Relaxed structures: In0.625Ga0.375P/In0.4375Al0.5625P on GaAs0.75P0.25(001)

Each layer is strained to the substrate's lattice, and an alloy is one quasirandom cell.

Bulk In0.625Ga0.375P, strained in its (001) plane (In0.625Ga0.375P), relaxed in r2SCAN+rVV10:
{"group": "Pm", "cell": {"a": 7.915, "b": 7.915, "c": 11.679, "beta": 90.0}, "sites": [["Ga", "1a", 0.5046, 0, 0.5685], ["Ga", "1b", 0.5036, 0.5, 0.5675], ["Ga", "1b", 0.5051, 0.5, 0.0573], ["Ga", "1b", 0.9952, 0.5, 0.5667], ["Ga", "2c", 0.7449, 0.2543, 0.8081], ["In", "1a", 0.504, 0, 0.058], ["In", "1a", 0.9946, 0, 0.5672], ["In", "1a", 0.9958, 0, 0.0575], ["In", "1b", 0.9966, 0.5, 0.0571], ["In", "2c", 0.2543, 0.2547, 0.8081], ["In", "2c", 0.2555, 0.2551, 0.3169], ["In", "2c", 0.7456, 0.2551, 0.3176], ["P", "1a", 0.2497, 0, 0.1877], ["P", "1a", 0.263, 0, 0.6822], ["P", "1a", 0.736, 0, 0.697], ["P", "1a", 0.7503, 0, 0.1922], ["P", "1b", 0.2493, 0.5, 0.6729], ["P", "1b", 0.2644, 0.5, 0.1769], ["P", "1b", 0.7368, 0.5, 0.1814], ["P", "1b", 0.7491, 0.5, 0.6876], ["P", "2c", 0.5022, 0.2499, 0.4554], ["P", "2c", 0.512, 0.2633, 0.935], ["P", "2c", 0.9874, 0.2499, 0.9246], ["P", "2c", 0.9991, 0.2639, 0.4455]]}

Bulk In0.4375Al0.5625P, strained in its (001) plane (9 Al, 7 In and 16 P atoms), relaxed in r2SCAN+rVV10:
32
Lattice="7.9154 0 0 0 7.9154 0 0 0 11.369" pbc="T T T"
Al 3.989 3.986 0.763
In 7.878 3.994 0.767
Al 3.991 7.882 0.773
In 7.881 7.878 0.767
P 2.084 4.068 2.135
P 5.821 3.957 2.247
P 2.075 7.806 2.159
P 5.837 7.914 2.27
In 2.03 1.993 3.581
Al 5.89 1.993 3.586
Al 2.025 5.922 3.574
Al 5.891 5.922 3.579
P -0.001 5.838 4.837
P 7.81 2.076 4.948
P 3.959 5.936 4.972
P 4.073 1.978 5.084
Al 3.986 3.989 6.346
Al 7.88 3.992 6.332
Al 3.989 7.883 6.347
In 7.877 7.882 6.34
P 1.983 3.96 7.607
P 2.085 0.002 7.699
P 5.923 4.071 7.723
P 5.82 7.808 7.815
In 2.041 2.003 9.21
In 5.881 2.001 9.209
In 2.038 5.915 9.21
Al 5.888 5.919 9.212
P 7.813 5.935 10.542
P 0.004 1.98 10.657
P 4.074 5.924 10.749
P 3.962 1.984 10.864

A superlattice of the two layers (14 Al, 7 Ga, 27 In and 48 P atoms), relaxed in r2SCAN:
96
Lattice="7.9154 0 0 0 7.9154 0 0 0 34.572" pbc="T T T"
In 0 3.978 0.688
Ga 3.965 3.975 0.7
In 3.96 7.894 0.749
In 7.912 7.894 0.695
P 2.088 3.96 2.121
P 5.834 3.981 2.111
P 1.963 7.913 2.261
P 5.952 7.899 2.251
In 2.018 2.022 3.744
In 5.905 2.025 3.691
In 2.019 5.893 3.749
In 5.905 5.895 3.73
P 7.892 2.091 5.215
P 7.901 5.826 5.23
P 3.991 1.978 5.325
P 3.983 5.938 5.339
In 7.869 0.004 6.636
Ga 3.992 3.955 6.637
Ga 7.873 3.955 6.629
Ga 4 0.003 6.652
P 1.972 3.956 7.858
P 2.082 0.001 7.973
P 5.932 3.957 8.036
P 5.83 0.001 8.153
In 2.008 2.02 9.437
Ga 5.903 2.018 9.439
In 2.008 5.895 9.437
Ga 5.903 5.898 9.44
P 7.815 1.983 10.803
P 7.814 5.932 10.807
P 4.055 2.095 10.899
P 4.056 5.82 10.905
In 3.993 0.003 12.303
In 7.873 0.003 12.347
Ga 4.005 3.954 12.339
In 7.883 3.955 12.359
P 2.102 3.955 13.733
P 1.998 0.002 13.816
P 5.823 3.946 13.812
P 5.91 0.013 13.894
In 2.048 1.998 15.339
In 2.051 5.916 15.331
In 5.871 2 15.403
In 5.875 5.917 15.36
P 0.018 1.999 16.811
P 0.006 5.912 16.776
P 3.94 1.973 17.036
P 3.964 5.942 17
Al 3.964 3.972 18.316
In 7.903 3.97 18.344
In 7.904 7.898 18.302
Al 3.966 7.899 18.35
P 2.091 4.049 19.718
P 2.066 7.825 19.738
P 5.848 0.003 19.798
P 5.818 3.955 19.777
Al 5.891 1.993 21.118
Al 2.024 5.924 21.122
Al 5.892 5.923 21.105
In 2.029 1.991 21.165
P 7.909 5.838 22.369
P 7.797 2.077 22.494
P 3.965 5.938 22.501
P 4.088 1.977 22.629
Al 3.99 3.992 23.874
Al 7.877 3.995 23.861
Al 3.993 7.881 23.876
In 7.872 7.878 23.873
P 1.983 3.961 25.125
P 2.086 0.001 25.217
P 5.925 4.073 25.246
P 5.818 7.807 25.34
In 2.042 2.004 26.724
In 5.885 2.003 26.721
In 2.04 5.915 26.726
Al 5.891 5.918 26.725
P 7.813 5.943 28.047
P 0.004 1.97 28.169
P 4.08 5.917 28.249
P 3.966 1.991 28.369
Al 3.995 3.989 29.641
In 7.872 3.996 29.623
Al 3.995 7.878 29.62
In 7.872 7.874 29.656
P 2.074 4.079 30.981
P 2.095 7.793 31.003
P 5.835 3.961 31.119
P 5.809 7.911 31.14
In 2.036 1.99 32.39
Al 5.884 1.991 32.448
Al 2.032 5.922 32.426
Al 5.887 5.923 32.452
P 7.833 1.974 33.747
P 0.011 5.939 33.668
P 3.95 5.851 33.829
P 4.044 2.063 33.909
